Relaxed structures from a DFT study of the reaction Br* + H* → HBr(g) (recombinative desorption) at the two atoms of one dimer (Ge-Br and Ge-H) on otherwise H-covered Ge(001)-2×1

They can include metastable forms and reference structures, such as a clean host or a free molecule. Learned potentials proposed many of the starting structures, and made any amorphous part.

A slab (BrGe112H47), relaxed in r2SCAN+rVV10 with the first 64 atoms held:
160
Lattice="16.001 0 0 0 16.001 0 0 0 25" pbc="T T F"
H 2 0.829 6
H 6 0.829 6
H 10.001 0.829 6
H 14.001 0.829 6
H 2 3.171 6
H 6 3.171 6
H 10.001 3.171 6
H 14.001 3.171 6
H 2 4.829 6
H 6 4.829 6
H 10.001 4.829 6
H 14.001 4.829 6
H 2 7.171 6
H 6 7.171 6
H 10.001 7.171 6
H 14.001 7.171 6
H 2 8.83 6
H 6 8.83 6
H 10.001 8.83 6
H 14.001 8.83 6
H 2 11.172 6
H 6 11.172 6
H 10.001 11.172 6
H 14.001 11.172 6
H 2 12.83 6
H 6 12.83 6
H 10.001 12.83 6
H 14.001 12.83 6
H 2 15.172 6
H 6 15.172 6
H 10.001 15.172 6
H 14.001 15.172 6
Ge 2 2 7
Ge 6 2 7
Ge 10.001 2 7
Ge 14.001 2 7
Ge 2 6 7
Ge 6 6 7
Ge 10.001 6 7
Ge 14.001 6 7
Ge 2 10.001 7
Ge 6 10.001 7
Ge 10.001 10.001 7
Ge 14.001 10.001 7
Ge 2 14.001 7
Ge 6 14.001 7
Ge 10.001 14.001 7
Ge 14.001 14.001 7
Ge 0 2 8.414
Ge 4 2 8.414
Ge 8.001 2 8.414
Ge 12.001 2 8.414
Ge 0 6 8.414
Ge 4 6 8.414
Ge 8.001 6 8.414
Ge 12.001 6 8.414
Ge 0 10.001 8.414
Ge 4 10.001 8.414
Ge 8.001 10.001 8.414
Ge 12.001 10.001 8.414
Ge 0 14.001 8.414
Ge 4 14.001 8.414
Ge 8.001 14.001 8.414
Ge 12.001 14.001 8.414
Ge 4.032 0 9.823
Ge 7.969 0 9.823
Ge 12.032 0 9.823
Ge 15.97 0 9.823
Ge 4.029 3.999 9.821
Ge 7.968 4.001 9.823
Ge 12.033 4 9.822
Ge 15.97 4 9.822
Ge 4.03 8 9.822
Ge 7.969 8.001 9.823
Ge 12.034 8 9.823
Ge 15.97 8.001 9.823
Ge 4.029 12.001 9.821
Ge 7.969 12.001 9.823
Ge 12.033 12 9.822
Ge 15.97 12.001 9.822
Ge 2 0 11.15
Ge 10.001 3.999 11.148
Ge 10.001 8.001 11.148
Ge 10.001 12.002 11.148
Ge 10.001 0 11.15
Ge 1.999 4 11.15
Ge 2 8.001 11.151
Ge 1.999 12 11.15
Ge 6.001 0 11.321
Ge 14.001 0 11.321
Ge 5.997 3.997 11.317
Ge 14.002 3.999 11.32
Ge 5.999 8.001 11.319
Ge 14.002 8 11.323
Ge 5.997 12.004 11.317
Ge 14.002 12.001 11.32
Ge 2 2 12.513
Ge 10 2 12.514
Ge 2 6 12.514
Ge 10.005 6.001 12.513
Ge 2.001 10.001 12.514
Ge 10.005 10 12.513
Ge 2 14.001 12.513
Ge 10 14 12.514
Ge 5.999 2 12.784
Ge 14.001 2 12.784
Ge 5.989 5.997 12.776
Ge 14.004 5.998 12.783
Ge 5.989 10.004 12.776
Ge 14.005 10.003 12.783
Ge 5.999 14.001 12.784
Ge 14.001 14 12.784
Ge 0.119 2 14.073
Ge 3.881 2 14.073
Ge 8.118 2.001 14.073
Ge 11.883 2 14.073
Ge 0.12 6.001 14.074
Ge 3.879 6.001 14.076
Ge 8.106 5.973 14.059
Ge 11.888 5.995 14.076
Ge 0.12 10.001 14.074
Ge 3.88 10 14.077
Ge 8.106 10.028 14.059
Ge 11.889 10.006 14.076
Ge 0.118 14.001 14.073
Ge 3.881 14 14.073
Ge 8.118 14.001 14.074
Ge 11.883 14 14.073
Ge 0.753 0 15.333
Ge 3.248 0 15.334
Ge 8.752 0 15.334
Ge 11.247 0 15.334
Ge 0.753 4 15.334
Ge 3.248 3.999 15.336
Ge 8.754 3.995 15.344
Ge 11.248 3.998 15.339
Ge 0.756 8 15.335
Ge 3.252 8 15.34
Ge 8.767 8 15.267
Ge 11.271 8.001 15.334
Ge 0.753 12.001 15.334
Ge 3.249 12.001 15.336
Ge 8.753 12.006 15.344
Ge 11.248 12.003 15.339
H 0.216 -0.001 16.775
H 3.783 0.001 16.775
H 8.216 0 16.776
H 11.783 0.001 16.776
H 0.215 3.999 16.775
H 3.783 4 16.777
H 8.209 4.003 16.78
H 11.785 3.999 16.78
H 0.215 8 16.775
H 3.787 8.001 16.781
H 11.751 8.001 16.793
H 0.216 12.001 16.776
H 3.785 12.003 16.777
H 8.208 11.996 16.78
H 11.785 12.004 16.78
Br 7.923 8.001 17.459
